Relaxed crystal structures

Gd3Co11B4 (P6/mmm), relaxed in r2SCAN:
{"group": "P6/mmm", "cell": {"a": 5.059, "c": 9.678}, "sites": [["Gd", "1a", 0, 0, 0], ["Gd", "2e", 0, 0, 0.3441], ["Co", "2c", "1/3", "2/3", 0], ["Co", "3g", 0.5, 0, 0.5], ["Co", "6i", 0.5, 0, 0.2], ["B", "4h", "1/3", "2/3", 0.3524]]}

GdCo5 (P6/mmm), relaxed in PBE:
{"group": "P6/mmm", "cell": {"a": 4.935, "c": 3.959}, "sites": [["Gd", "1a", 0, 0, 0], ["Co", "2c", "1/3", "2/3", 0], ["Co", "3g", 0.5, 0, 0.5]]}

GdCo4B (P6/mmm), relaxed in r2SCAN:
{"group": "P6/mmm", "cell": {"a": 5.041, "c": 6.776}, "sites": [["Gd", "1a", 0, 0, 0], ["Gd", "1b", 0, 0, 0.5], ["Co", "2c", "1/3", "2/3", 0], ["Co", "6i", 0.5, 0, 0.2854], ["B", "2d", "1/3", "2/3", 0.5]]}

Gd3Co13Ni2 (P6/mmm), relaxed in r2SCAN:
{"group": "P6/mmm", "cell": {"a": 4.928, "c": 11.836}, "sites": [["Gd", "1a", 0, 0, 0], ["Gd", "2e", 0, 0, 0.3333], ["Ni", "2c", "1/3", "2/3", 0], ["Co", "4h", "1/3", "2/3", 0.3338], ["Co", "6i", 0.5, 0, 0.168], ["Co", "3g", 0.5, 0, 0.5]]}

GdFe2Ni3 (P6/mmm), relaxed in r2SCAN:
{"group": "P6/mmm", "cell": {"a": 5.047, "c": 3.851}, "sites": [["Gd", "1a", 0, 0, 0], ["Fe", "2c", "1/3", "2/3", 0], ["Ni", "3g", 0.5, 0, 0.5]]}

GdFe2Ni3 (P6/mmm), relaxed in PBE:
{"group": "P6/mmm", "cell": {"a": 5.013, "c": 3.936}, "sites": [["Gd", "1a", 0, 0, 0], ["Fe", "2c", "1/3", "2/3", 0], ["Ni", "3g", 0.5, 0, 0.5]]}

Gd3Fe2Co9Ni4 (P6/mmm), relaxed in r2SCAN:
{"group": "P6/mmm", "cell": {"a": 4.956, "c": 11.79}, "sites": [["Gd", "1a", 0, 0, 0], ["Gd", "2e", 0, 0, 0.3346], ["Fe", "2c", "1/3", "2/3", 0], ["Ni", "4h", "1/3", "2/3", 0.3325], ["Co", "6i", 0.5, 0, 0.1667], ["Co", "3g", 0.5, 0, 0.5]]}

GdFe3CoB (P6/mmm), relaxed in r2SCAN:
{"group": "P6/mmm", "cell": {"a": 5.103, "c": 7.025}, "sites": [["Gd", "1a", 0, 0, 0], ["Gd", "1b", 0, 0, 0.5], ["Co", "2c", "1/3", "2/3", 0], ["Fe", "6i", 0.5, 0, 0.2829], ["B", "2d", "1/3", "2/3", 0.5]]}
